Relaxed structures from a DFT study of the bcc Mo(110) / FeB-type HfSi(010) junction

They can include metastable forms and reference structures, such as a clean host or a free molecule. Learned potentials proposed many of the starting structures, and made any amorphous part.

The stack (21 Hf, 50 Mo and 21 Si atoms), relaxed in r2SCAN under constraints:
92
Lattice="8.408 0 0 -2.3628 8.4466 0 0 0 33" pbc="T T F"
Mo 1.563 0.422 6.5
Mo 4.69 1.267 6.5
Mo -0.591 2.112 6.5
Mo 2.536 2.956 6.5
Mo 5.663 3.801 6.5
Mo 0.382 4.646 6.5
Mo 3.509 5.49 6.5
Mo -1.772 6.335 6.5
Mo 1.355 7.18 6.5
Mo 4.482 8.024 6.5
Mo 0 0 8.724
Mo 3.127 0.845 8.724
Mo 6.254 1.689 8.724
Mo 0.973 2.534 8.724
Mo 4.1 3.379 8.724
Mo -1.181 4.223 8.724
Mo 1.946 5.068 8.724
Mo 5.072 5.913 8.724
Mo -0.209 6.757 8.724
Mo 2.918 7.602 8.724
Mo 1.358 7.176 10.949
Mo 1.557 0.422 10.956
Mo 4.689 1.265 10.952
Mo -0.59 2.114 10.954
Mo 2.539 2.961 10.95
Mo 5.665 3.802 10.96
Mo 0.377 4.643 10.955
Mo 3.507 5.487 10.957
Mo -1.771 6.334 10.957
Mo 4.485 8.019 10.956
Mo 3.118 0.847 13.146
Mo 6.252 1.689 13.175
Mo 0.985 2.55 13.176
Mo 4.114 3.374 13.175
Mo 7.221 4.229 13.196
Mo 1.928 5.052 13.174
Mo 5.07 5.906 13.189
Mo -0.201 6.745 13.164
Mo 2.942 7.613 13.164
Mo 6.026 8.438 13.171
Mo 1.564 0.412 15.343
Mo 1.389 7.184 15.303
Mo 4.675 1.264 15.399
Mo -0.569 2.137 15.357
Mo 2.543 2.956 15.386
Mo 5.663 3.805 15.435
Mo 3.449 5.461 15.356
Mo -1.77 6.341 15.417
Mo 4.493 8.018 15.428
Mo 0.384 4.659 15.478
Si 0.962 2.544 17.343
Si 0.058 6.794 17.329
Si 6.433 1.795 17.404
Si 4.8 5.922 17.38
Si 2.822 0.799 17.487
Hf 4.199 3.138 17.748
Hf 2.813 7.827 17.701
Hf 7.135 4.479 17.842
Hf -2.245 8.358 17.804
Hf 1.928 4.953 18.127
Hf 1.266 1.948 20.032
Hf 0.8 7.224 20.044
Si 0.067 4.518 20.145
Hf 4.295 6.126 20.069
Si 5.499 0.25 20.162
Hf 6.193 2.873 20.23
Si 3.439 3.479 20.182
Si -1.902 7.644 20.259
Si 1.747 0.045 22.03
Si -0.271 3.059 22.032
Si 4.742 4.256 22.043
Si 2.719 7.303 22.028
Hf 7.381 0.46 22.111
Hf 3.946 1.527 22.071
Hf 1.973 4.699 22.063
Hf -1.43 5.723 22.073
Si 5.459 0.365 23.959
Hf 1.239 1.909 23.959
Hf 6.215 2.973 23.959
Si 3.435 3.414 23.959
Si 0.074 4.588 23.959
Hf 4.262 6.133 23.959
Hf 0.829 7.197 23.959
Si -1.95 7.637 23.959
Si 1.728 0.014 25.852
Hf 7.356 0.454 25.852
Hf 3.924 1.518 25.852
Si -0.296 3.062 25.852
Si 4.75 4.237 25.852
Hf 1.971 4.677 25.852
Hf -1.462 5.741 25.852
Si 2.726 7.285 25.852

The stack (21 Hf, 50 Mo and 21 Si atoms), relaxed in r2SCAN under constraints:
92
Lattice="8.408 0 0 -2.3628 8.4466 0 0 0 33" pbc="T T F"
Mo 1.563 0.422 6.5
Mo 4.69 1.267 6.5
Mo -0.591 2.112 6.5
Mo 2.536 2.956 6.5
Mo 5.663 3.801 6.5
Mo 0.382 4.646 6.5
Mo 3.509 5.49 6.5
Mo -1.772 6.335 6.5
Mo 1.355 7.18 6.5
Mo 4.482 8.024 6.5
Mo 0 0 8.724
Mo 3.127 0.845 8.724
Mo 6.254 1.689 8.724
Mo 0.973 2.534 8.724
Mo 4.1 3.379 8.724
Mo -1.181 4.223 8.724
Mo 1.946 5.068 8.724
Mo 5.072 5.913 8.724
Mo -0.209 6.757 8.724
Mo 2.918 7.602 8.724
Mo 5.666 3.806 10.949
Mo 4.485 8.021 10.949
Mo 1.566 0.418 10.955
Mo 4.684 1.267 10.956
Mo 7.816 2.11 10.951
Mo 2.537 2.959 10.954
Mo 0.384 4.647 10.96
Mo 3.503 5.488 10.955
Mo 6.634 6.332 10.956
Mo 1.356 7.179 10.957
Mo 6.244 1.692 13.146
Mo 0.023 0.011 13.163
Mo 3.108 0.837 13.171
Mo 0.971 2.535 13.174
Mo 4.111 3.395 13.175
Mo -1.167 4.219 13.173
Mo 1.939 5.074 13.195
Mo 5.054 5.897 13.172
Mo -0.212 6.751 13.189
Mo 2.925 7.59 13.163
Mo 4.693 1.258 15.347
Mo 4.516 8.028 15.3
Mo 1.574 0.418 15.426
Mo 7.8 2.109 15.4
Mo 2.557 2.982 15.356
Mo 5.67 3.802 15.384
Mo 0.381 4.649 15.433
Mo 6.575 6.306 15.354
Mo 1.355 7.187 15.416
Mo 3.51 5.505 15.476
Si 4.09 3.392 17.339
Si 3.181 7.641 17.325
Si 1.149 2.641 17.402
Si -0.482 6.766 17.378
Si 5.94 1.641 17.509
Hf 8.301 0.226 17.697
Hf -1.087 3.981 17.748
Hf 3.242 0.759 17.802
Hf 1.854 5.322 17.837
Hf 5.053 5.801 18.124
Hf 4.39 2.801 20.028
Hf 3.921 8.082 20.037
Si 3.19 5.373 20.142
Hf -0.992 6.981 20.067
Si 0.214 1.105 20.157
Hf 0.907 3.728 20.229
Si 6.561 4.335 20.18
Si 3.581 0.052 20.259
Si 4.87 0.9 22.027
Si 2.852 3.914 22.029
Si -0.544 5.113 22.04
Si 5.84 8.16 22.023
Hf 2.095 1.316 22.109
Hf 7.068 2.383 22.068
Hf 5.095 5.556 22.06
Hf 1.692 6.578 22.07
Si 3.535 0.046 23.956
Si 0.174 1.221 23.956
Hf 4.361 2.765 23.956
Hf 0.929 3.83 23.956
Si 6.558 4.27 23.956
Si 3.196 5.444 23.956
Hf -1.024 6.989 23.956
Hf 3.951 8.053 23.956
Si 4.85 0.87 25.849
Hf 2.07 1.31 25.849
Hf 7.046 2.374 25.849
Si 2.826 3.918 25.849
Si -0.536 5.093 25.849
Hf 5.093 5.533 25.849
Hf 1.66 6.597 25.849
Si 5.848 8.141 25.849

The stack (20 Hf, 50 Mo and 20 Si atoms), relaxed in r2SCAN under constraints:
90
Lattice="8.408 0 0 -2.3628 8.4466 0 0 0 33" pbc="T T F"
Mo 1.563 0.422 6.5
Mo 4.69 1.267 6.5
Mo -0.591 2.112 6.5
Mo 2.536 2.956 6.5
Mo 5.663 3.801 6.5
Mo 0.382 4.646 6.5
Mo 3.509 5.49 6.5
Mo -1.772 6.335 6.5
Mo 1.355 7.18 6.5
Mo 4.482 8.024 6.5
Mo 0 0 8.724
Mo 3.127 0.845 8.724
Mo 6.254 1.689 8.724
Mo 0.973 2.534 8.724
Mo 4.1 3.379 8.724
Mo -1.181 4.223 8.724
Mo 1.946 5.068 8.724
Mo 5.072 5.913 8.724
Mo -0.209 6.757 8.724
Mo 2.918 7.602 8.724
Mo 1.563 0.427 10.947
Mo 4.688 1.268 10.949
Mo 2.533 2.961 10.946
Mo 6.635 6.327 10.948
Mo -0.592 2.117 10.956
Mo 5.662 3.792 10.966
Mo 0.388 4.646 10.953
Mo 3.514 5.483 10.956
Mo 1.357 7.179 10.951
Mo 4.484 8.021 10.954
Mo -0.203 6.766 13.133
Mo 3.107 0.886 13.155
Mo 6.239 1.668 13.186
Mo 0.969 2.547 13.167
Mo 4.095 3.371 13.202
Mo -1.174 4.231 13.193
Mo 1.935 5.049 13.191
Mo 5.068 5.896 13.188
Mo 2.964 7.595 13.165
Mo 6.039 8.431 13.158
Mo 7.676 2.073 15.236
Mo 1.394 7.214 15.235
Mo -1.703 6.37 15.288
Mo 1.566 0.467 15.372
Mo 4.677 1.227 15.363
Mo 0.367 4.646 15.437
Mo 3.621 5.51 15.395
Mo 2.429 2.988 15.483
Mo 5.637 3.749 15.478
Mo 4.521 7.964 15.587
Si -0.007 6.718 17.169
Si 3.769 3.936 17.513
Si 5.908 1.073 17.566
Si -1.855 8.244 17.551
Hf 3.035 1.202 17.762
Hf -0.187 2.549 17.783
Hf 5.965 5.595 17.816
Hf 2.628 6.729 17.778
Hf 5.328 2.858 19.596
Hf 1.892 3.844 19.617
Si -0.827 4.376 19.606
Si 4.101 5.489 19.646
Hf 4.895 8.124 19.611
Si 4.542 0.129 19.663
Si 1.144 1.228 19.654
Hf -0.104 7.089 19.752
Si 5.801 0.954 21.525
Si 3.767 3.976 21.517
Si 0.412 5.137 21.527
Hf 6.042 5.576 21.547
Hf 3.027 1.362 21.563
Hf -0.395 2.443 21.551
Hf 2.616 6.656 21.559
Si -1.641 8.228 21.552
Si 4.478 0.107 23.436
Si 1.117 1.281 23.436
Hf 5.305 2.826 23.436
Hf 1.872 3.89 23.436
Si -0.907 4.33 23.436
Si 4.139 5.505 23.436
Hf -0.081 7.049 23.436
Hf 4.895 8.113 23.436
Si 5.793 0.93 25.329
Hf 3.014 1.37 25.329
Hf -0.419 2.434 25.329
Si 3.769 3.978 25.329
Si 0.407 5.153 25.329
Hf 6.036 5.593 25.329
Hf 2.604 6.657 25.329
Si -1.617 8.202 25.329

The stack (20 Hf, 50 Mo and 20 Si atoms), relaxed in r2SCAN under constraints:
90
Lattice="8.408 0 0 -2.3628 8.4466 0 0 0 33" pbc="T T F"
Mo 1.563 0.422 6.5
Mo 4.69 1.267 6.5
Mo -0.591 2.112 6.5
Mo 2.536 2.956 6.5
Mo 5.663 3.801 6.5
Mo 0.382 4.646 6.5
Mo 3.509 5.49 6.5
Mo -1.772 6.335 6.5
Mo 1.355 7.18 6.5
Mo 4.482 8.024 6.5
Mo 0 0 8.724
Mo 3.127 0.845 8.724
Mo 6.254 1.689 8.724
Mo 0.973 2.534 8.724
Mo 4.1 3.379 8.724
Mo -1.181 4.223 8.724
Mo 1.946 5.068 8.724
Mo 5.072 5.913 8.724
Mo -0.209 6.757 8.724
Mo 2.918 7.602 8.724
Mo 1.562 0.418 10.949
Mo 2.537 2.959 10.949
Mo 0.379 4.652 10.944
Mo 3.511 5.495 10.946
Mo 1.356 7.189 10.947
Mo 4.69 1.268 10.953
Mo -0.589 2.106 10.96
Mo 5.659 3.794 10.955
Mo 6.634 6.33 10.961
Mo 4.482 8.024 10.963
Mo 0.957 2.538 13.142
Mo 1.948 5.094 13.138
Mo 3.149 0.866 13.167
Mo 6.259 1.667 13.212
Mo 4.089 3.402 13.163
Mo 7.209 4.2 13.18
Mo 5.08 5.902 13.206
Mo -0.224 6.754 13.162
Mo 2.922 7.602 13.173
Mo -2.35 8.433 13.2
Mo 0.251 4.605 15.237
Mo 1.647 0.499 15.261
Mo 2.583 3.071 15.342
Mo 4.649 1.236 15.418
Mo 5.684 3.696 15.353
Mo 3.465 5.535 15.434
Mo 1.292 7.159 15.368
Mo 4.575 8.06 15.381
Mo -0.498 2.062 15.543
Mo 6.612 6.287 15.507
Si 7.109 3.793 17.462
Si 4.858 6.659 17.526
Si 1.935 2.296 17.578
Hf 1.022 5.204 17.728
Si 1.606 7.991 17.675
Hf 6.243 1.008 17.8
Hf 4.227 3.946 17.752
Hf -1.234 8.18 17.778
Hf 0.062 2.37 19.567
Si 5.729 2.831 19.638
Si 2.356 3.91 19.623
Hf 6.52 5.547 19.554
Hf 3.09 6.562 19.621
Si 0.35 7.034 19.614
Si 5.331 8.172 19.637
Hf 3.503 1.306 19.665
Hf 6.206 0.911 21.54
Si 1.946 2.462 21.509
Si 7.022 3.645 21.492
Hf 4.246 4.057 21.542
Hf 0.829 5.132 21.528
Si 4.995 6.677 21.504
Si 1.629 7.845 21.515
Hf -1.143 8.276 21.528
Hf 3.506 1.295 23.413
Hf 0.073 2.359 23.413
Si 5.702 2.799 23.413
Si 2.341 3.974 23.413
Hf 6.529 5.518 23.413
Hf 3.096 6.583 23.413
Si 0.317 7.023 23.413
Si 5.363 8.197 23.413
Hf 6.19 0.904 25.307
Si 1.97 2.448 25.307
Si 7.017 3.623 25.307
Hf 4.238 4.063 25.307
Hf 0.805 5.127 25.307
Si 4.993 6.671 25.307
Si 1.632 7.846 25.307
Hf -1.148 8.286 25.307

The stack (21 Hf, 50 Mo and 21 Si atoms), relaxed in r2SCAN under constraints:
92
Lattice="8.408 0 0 -2.3628 8.4466 0 0 0 33" pbc="T T F"
Mo 1.563 0.422 6.5
Mo 4.69 1.267 6.5
Mo -0.591 2.112 6.5
Mo 2.536 2.956 6.5
Mo 5.663 3.801 6.5
Mo 0.382 4.646 6.5
Mo 3.509 5.49 6.5
Mo -1.772 6.335 6.5
Mo 1.355 7.18 6.5
Mo 4.482 8.024 6.5
Mo 0 0 8.724
Mo 3.127 0.845 8.724
Mo 6.254 1.689 8.724
Mo 0.973 2.534 8.724
Mo 4.1 3.379 8.724
Mo -1.181 4.223 8.724
Mo 1.946 5.068 8.724
Mo 5.072 5.913 8.724
Mo -0.209 6.757 8.724
Mo 2.918 7.602 8.724
Mo 1.563 0.422 10.956
Mo 4.693 1.268 10.952
Mo 7.815 2.11 10.961
Mo 2.529 2.955 10.95
Mo 5.662 3.8 10.953
Mo 0.379 4.645 10.953
Mo 3.513 5.49 10.951
Mo -1.77 6.336 10.961
Mo 1.351 7.179 10.954
Mo 4.482 8.023 10.955
Mo 3.126 0.854 13.161
Mo 6.268 1.7 13.179
Mo 0.964 2.527 13.178
Mo 4.087 3.373 13.161
Mo 7.211 4.216 13.184
Mo 1.948 5.061 13.156
Mo 5.096 5.909 13.18
Mo -0.216 6.757 13.184
Mo 2.91 7.598 13.156
Mo 6.032 8.444 13.195
Mo 4.717 1.278 15.344
Mo 3.554 5.495 15.332
Mo 1.326 7.179 15.343
Mo 1.575 0.441 15.391
Mo 2.564 2.956 15.407
Mo 5.604 3.787 15.447
Mo 0.385 4.631 15.352
Mo 6.627 6.323 15.444
Mo 4.469 8.011 15.364
Mo 7.789 2.116 15.476
Si 8.285 0.115 17.349
Si -1.149 4.15 17.33
Si 1.985 5.083 17.269
Si 3.296 0.875 17.377
Si 3.951 3.561 17.516
Hf 2.848 7.511 17.582
Hf -0.197 6.827 17.722
Hf 1.106 2.512 17.813
Hf 6.09 1.789 18.072
Hf 5.313 5.948 18.081
Si 4.222 2.553 19.917
Hf 3.013 5.105 19.918
Si 3.87 7.804 19.973
Hf 0.072 0.814 20.119
Hf 6.616 4.049 20.107
Si -1.15 6.708 20.111
Hf 1.14 8.359 20.056
Si 0.846 3.589 20.163
Hf 5.789 1.298 21.93
Si 4.621 3.927 21.903
Si 2.62 7.006 21.909
Hf 2.386 2.321 21.954
Si -0.386 2.763 21.981
Hf 0.416 5.513 21.991
Hf 5.367 6.556 21.953
Si -0.735 8.161 21.972
Hf 0.085 0.886 23.853
Si 4.273 2.43 23.853
Si 0.912 3.605 23.853
Hf 6.541 4.045 23.853
Hf 3.108 5.109 23.853
Si -1.112 6.653 23.853
Si 3.934 7.828 23.853
Hf 1.155 8.268 23.853
Hf 5.809 1.277 25.746
Hf 2.376 2.341 25.746
Si -0.403 2.781 25.746
Si 4.644 3.956 25.746
Hf 0.424 5.5 25.746
Hf 5.399 6.565 25.746
Si 2.62 7.005 25.746
Si -0.742 8.179 25.746

The stack (21 Hf, 50 Mo and 21 Si atoms), relaxed in r2SCAN under constraints:
92
Lattice="8.408 0 0 -2.3628 8.4466 0 0 0 33" pbc="T T F"
Mo 1.563 0.422 6.5
Mo 4.69 1.267 6.5
Mo -0.591 2.112 6.5
Mo 2.536 2.956 6.5
Mo 5.663 3.801 6.5
Mo 0.382 4.646 6.5
Mo 3.509 5.49 6.5
Mo -1.772 6.335 6.5
Mo 1.355 7.18 6.5
Mo 4.482 8.024 6.5
Mo 0 0 8.724
Mo 3.127 0.845 8.724
Mo 6.254 1.689 8.724
Mo 0.973 2.534 8.724
Mo 4.1 3.379 8.724
Mo -1.181 4.223 8.724
Mo 1.946 5.068 8.724
Mo 5.072 5.913 8.724
Mo -0.209 6.757 8.724
Mo 2.918 7.602 8.724
Mo 1.563 0.419 10.947
Mo 2.534 2.957 10.946
Mo 0.378 4.645 10.947
Mo 1.355 7.18 10.946
Mo 4.687 1.268 10.952
Mo 7.813 2.106 10.964
Mo 5.664 3.792 10.953
Mo 3.51 5.492 10.955
Mo 6.636 6.327 10.965
Mo 4.478 8.03 10.95
Mo 1.939 5.063 13.144
Mo 3.15 0.854 13.159
Mo 6.263 1.688 13.213
Mo 0.96 2.519 13.155
Mo 4.107 3.369 13.161
Mo -1.16 4.21 13.206
Mo 5.083 5.924 13.154
Mo -0.221 6.748 13.173
Mo 2.907 7.632 13.173
Mo -2.349 8.437 13.192
Mo 1.647 0.442 15.321
Mo 2.484 2.976 15.314
Mo 5.603 3.819 15.311
Mo 0.251 4.575 15.342
Mo 3.472 5.529 15.32
Mo 1.434 7.202 15.354
Mo 4.545 7.99 15.362
Mo 4.628 1.251 15.54
Mo 7.803 2.064 15.539
Mo -1.76 6.3 15.519
Si 3.962 3.915 17.226
Si -1.968 8.269 17.322
Si 6.427 0.783 17.486
Hf 1.69 5.151 17.56
Hf 1.452 2.253 17.987
Hf 6.598 3.467 18.037
Si -1.005 6.038 18.017
Hf 4.488 6.538 18.029
Hf 0.896 7.91 18.044
Si 4.309 1.818 18.157
Si 2.503 6.479 19.861
Si 2.908 1.177 20.045
Si -0.414 2.198 19.963
Hf 3.707 3.871 19.963
Si 5.974 5.355 19.964
Hf -1.664 8.064 20.019
Hf 5.705 0.671 20.083
Hf 0.282 4.866 20.134
Si 7.606 0.803 21.903
Si 4.224 1.977 21.901
Hf 1.457 2.404 21.936
Hf 6.455 3.459 21.878
Si 2.22 5.035 21.894
Si -1.174 6.192 21.901
Hf 4.464 6.614 21.862
Hf 1.055 7.686 21.891
Hf 5.691 0.695 23.794
Si 2.911 1.135 23.794
Si -0.45 2.31 23.794
Hf 3.738 3.854 23.794
Hf 0.305 4.918 23.794
Si 5.934 5.358 23.794
Si 2.573 6.533 23.794
Hf -1.647 8.077 23.794
Si 7.588 0.783 25.687
Si 4.226 1.958 25.687
Hf 1.447 2.398 25.687
Hf 6.422 3.463 25.687
Si 2.202 5.007 25.687
Si -1.159 6.182 25.687
Hf 4.47 6.622 25.687
Hf 1.037 7.686 25.687

One of the parted halves (50 Mo atoms), relaxed in r2SCAN with the first 20 atoms held:
50
Lattice="8.408 0 0 -2.3628 8.4466 0 0 0 33" pbc="T T F"
Mo 1.563 0.422 6.5
Mo 4.69 1.267 6.5
Mo -0.591 2.112 6.5
Mo 2.536 2.956 6.5
Mo 5.663 3.801 6.5
Mo 0.382 4.646 6.5
Mo 3.509 5.49 6.5
Mo -1.772 6.335 6.5
Mo 1.355 7.18 6.5
Mo 4.482 8.024 6.5
Mo 0 0 8.724
Mo 3.127 0.845 8.724
Mo 6.254 1.689 8.724
Mo 0.973 2.534 8.724
Mo 4.1 3.379 8.724
Mo -1.181 4.223 8.724
Mo 1.946 5.068 8.724
Mo 5.072 5.913 8.724
Mo -0.209 6.757 8.724
Mo 2.918 7.602 8.724
Mo 1.563 0.422 10.949
Mo 4.69 1.267 10.949
Mo -0.591 2.112 10.949
Mo 2.536 2.956 10.949
Mo 5.663 3.801 10.949
Mo 0.382 4.646 10.949
Mo 3.509 5.49 10.949
Mo -1.773 6.335 10.949
Mo 1.354 7.179 10.949
Mo 4.481 8.024 10.949
Mo 0 0 13.185
Mo 3.127 0.845 13.185
Mo 6.254 1.689 13.185
Mo 0.973 2.534 13.185
Mo 4.1 3.379 13.186
Mo -1.181 4.223 13.185
Mo 1.946 5.068 13.186
Mo 5.072 5.913 13.185
Mo -0.208 6.757 13.186
Mo 2.918 7.602 13.185
Mo 1.563 0.423 15.3
Mo 4.691 1.267 15.3
Mo -0.591 2.112 15.3
Mo 2.536 2.956 15.3
Mo 5.663 3.801 15.299
Mo 0.382 4.646 15.3
Mo 3.508 5.491 15.299
Mo -1.772 6.335 15.299
Mo 1.354 7.18 15.3
Mo 4.482 8.024 15.299

One of the parted halves (20 Hf and 20 Si atoms), relaxed in r2SCAN with the first 16 atoms held:
40
Lattice="8.408 0 0 -2.3628 8.4466 0 0 0 33" pbc="T T F"
Si 5.459 0.365 23.959
Hf 1.239 1.909 23.959
Hf 6.215 2.973 23.959
Si 3.435 3.414 23.959
Si 0.074 4.588 23.959
Hf 4.262 6.133 23.959
Hf 0.829 7.197 23.959
Si -1.95 7.637 23.959
Si 1.728 0.014 25.852
Hf 7.356 0.454 25.852
Hf 3.924 1.518 25.852
Si -0.296 3.062 25.852
Si 4.75 4.237 25.852
Hf 1.971 4.677 25.852
Hf -1.462 5.741 25.852
Si 2.726 7.285 25.852
Si -0.246 3.224 18.207
Si 4.638 4.135 18.223
Si 2.775 7.449 18.206
Si -0.747 8.358 18.223
Hf 7.379 0.512 18.447
Hf 1.993 4.735 18.446
Hf 3.894 1.485 18.466
Hf -1.49 5.707 18.467
Hf 1.245 1.938 20.132
Hf 6.197 2.941 20.134
Hf 4.266 6.162 20.131
Hf 0.812 7.164 20.134
Si 5.453 0.339 20.204
Si 3.44 3.423 20.196
Si 0.067 4.562 20.205
Si -1.945 7.646 20.196
Si 1.727 0.017 22.059
Hf 7.364 0.448 22.073
Hf 3.934 1.522 22.074
Si -0.296 3.069 22.063
Si 4.75 4.241 22.059
Hf 1.979 4.671 22.073
Hf -1.451 5.745 22.074
Si 2.727 7.293 22.064
